Relaxed structures from a DFT study of the aqueous oxidation of the Si-Si bond of SiH2(OH)-SiH2CH3 (a cluster model of carbon-doped silicon) by HO2⁻; 3 further explicit waters, multistep oxidation

They can include metastable forms and fragments. Learned potentials proposed many of the starting structures.

The reactants' complex (1 C, 15 H, 6 O and 2 Si atoms, charge -1, singlet), relaxed in B3LYP-D4 in a continuum of water:
24
pbc="F F F"
C 0.792 2.602 -0.147
Si -0.426 1.99 -1.443
Si -0.167 -0.298 -1.942
O -0.357 -1.251 -0.642
O 2.318 -0.578 0.961
O 1.735 -1.879 0.718
O 0.661 0.298 2.909
O -1.702 -3.527 -0.825
O -1.56 -0.334 1.502
H 0.667 3.68 0.04
H 1.829 2.424 -0.477
H 0.641 2.066 0.802
H -0.265 2.788 -2.698
H -1.818 2.25 -0.966
H -1.136 -0.647 -3.034
H 1.189 -0.473 -2.563
H 1.769 -0.237 1.72
H 0.914 -1.649 0.152
H -0.201 0.092 2.456
H 0.675 -0.264 3.698
H -1.174 -2.676 -0.782
H -1.143 -4.137 -1.329
H -2.102 0.427 1.245
H -1.14 -0.667 0.646

The products' complex (1 C, 15 H, 6 O and 2 Si atoms, charge -1, singlet), relaxed in B3LYP-D4 in a continuum of water:
24
pbc="F F F"
C -2.443 -0.51 -0.977
Si -2.551 -0.146 0.842
Si 0.214 -1.367 1.63
O 1.07 -0.422 0.663
O -1.387 -0.932 1.706
O 1.219 -0.922 -1.918
O 0.585 1.775 -2.394
O 0.627 2.175 0.39
O 3.668 0.062 0.989
H -2.501 -1.594 -1.166
H -3.276 -0.021 -1.509
H -1.497 -0.131 -1.396
H -3.862 -0.578 1.393
H -2.418 1.319 1.078
H 0.233 -2.789 1.177
H 0.689 -1.326 3.043
H 1.178 -0.773 -0.922
H 2.145 -1.14 -2.102
H 0.821 0.821 -2.351
H 0.56 2.033 -1.445
H -0.254 2.37 0.744
H 0.762 1.192 0.55
H 3.728 1.023 1.085
H 2.69 -0.122 0.889

An intermediate (1 C, 15 H, 6 O and 2 Si atoms, charge -1, singlet), relaxed in B3LYP-D4 in a continuum of water:
24
pbc="F F F"
C 2.919 0.426 2.086
Si 1.837 -1.05 1.628
Si 0.177 -0.474 0.064
O 1.315 -0.344 -1.337
O -1.044 0.44 2.387
O -1.239 -0.546 1.336
O -0.094 0.649 -3.387
O -2.814 0.339 -2.756
O -3.409 0.299 0.002
H 3.366 0.867 1.18
H 2.316 1.204 2.58
H 3.736 0.135 2.767
H 2.726 -2.102 1.037
H 1.292 -1.654 2.882
H -0.656 -1.543 -0.577
H -0.124 0.986 -0.086
H 1.722 -1.185 -1.595
H -1.085 1.288 1.906
H 0.474 0.292 -2.647
H 0.139 1.587 -3.452
H -1.849 0.457 -2.899
H -2.947 0.325 -1.783
H -2.638 -0.055 0.527
H -4.121 -0.344 0.139
